Relaxed structures: ZnTe/CdS0.125Se0.875 on GaSb(001)

Each layer is strained to the substrate's lattice, and an alloy is one quasirandom cell.

A superlattice of the two layers (Cd24S4Se20Te24Zn24), relaxed in r2SCAN:
96
Lattice="8.6394 0 0 0 8.6394 0 0 0 36.3357" pbc="T T T"
Zn 4.313 0.08 0.726
Zn 4.3 4.237 0.716
Zn 0.007 0.006 0.778
Zn 0.019 4.309 0.761
Te 6.467 0.015 2.249
Te 6.468 4.304 2.229
Te 2.173 0.01 2.265
Te 2.171 4.309 2.263
Zn 6.467 6.476 3.732
Zn 2.159 2.159 3.782
Zn 6.48 2.164 3.774
Zn 2.17 6.48 3.765
Te 4.322 2.161 5.293
Te 8.637 2.16 5.29
Te 4.326 6.476 5.282
Te 8.631 6.477 5.257
Zn 4.321 4.322 6.807
Zn 8.637 4.33 6.792
Zn 4.322 8.635 6.8
Zn 8.636 8.627 6.79
Te 2.157 4.322 8.316
Te 6.483 4.321 8.318
Te 2.157 8.636 8.315
Te 6.481 8.637 8.317
Zn 2.159 2.16 9.836
Zn 6.48 2.159 9.835
Zn 2.159 6.479 9.838
Zn 6.48 6.479 9.836
Te 4.322 2.161 11.356
Te 8.637 2.161 11.356
Te 4.322 6.478 11.355
Te 8.637 6.478 11.356
Zn 4.333 4.322 12.882
Zn 8.626 4.321 12.88
Zn 4.326 8.637 12.875
Zn 8.633 8.638 12.872
Te 2.158 4.322 14.382
Te 6.481 4.322 14.417
Te 2.158 8.637 14.38
Te 6.481 8.635 14.396
Zn 6.48 2.148 15.927
Zn 2.159 2.16 15.891
Zn 2.153 6.479 15.901
Zn 6.485 6.489 15.939
Te 0.013 2.144 17.414
Te 4.307 2.143 17.409
Te 0.013 6.495 17.441
Te 4.306 6.496 17.416
Cd 0.071 0.017 19.238
Cd 4.252 0.003 19.215
Cd 0.004 4.303 19.181
Cd 4.316 4.317 19.155
S 2.173 0.018 20.71
Se 6.47 0.02 20.685
Se 2.172 4.303 20.71
Se 6.468 4.301 20.7
Cd 2.166 6.537 22.146
Cd 2.223 2.103 22.209
Cd 6.475 6.486 22.192
Cd 6.416 2.154 22.258
Se 0.012 2.153 23.687
S 4.307 2.151 23.703
Se 0.013 6.49 23.691
Se 4.307 6.487 23.705
Cd 8.637 0.005 25.23
Cd 4.321 0.057 25.178
Cd 0.002 4.319 25.211
Cd 4.315 4.261 25.163
Se 2.173 0.008 26.73
Se 6.466 0.008 26.735
Se 2.172 4.314 26.726
Se 6.466 4.313 26.73
Cd 2.158 2.163 28.265
Cd 6.48 2.158 28.281
Cd 2.162 6.479 28.253
Cd 6.477 6.484 28.269
Se 0.008 2.148 29.805
Se 4.312 2.147 29.802
Se 0.008 6.496 29.806
Se 4.312 6.494 29.799
Cd 0.002 4.317 31.32
Cd 4.317 4.323 31.304
Cd 0.062 0.009 31.372
Cd 4.263 0 31.355
S 2.171 0.014 32.831
Se 6.473 0.014 32.828
Se 2.168 4.308 32.844
Se 6.471 4.306 32.84
Cd 2.219 2.099 34.323
Cd 2.169 6.542 34.279
Cd 6.471 6.484 34.341
Cd 6.423 2.154 34.387
Se 0.019 2.149 35.825
S 4.302 2.15 35.838
Se 0.018 6.487 35.839
Se 4.302 6.488 35.855
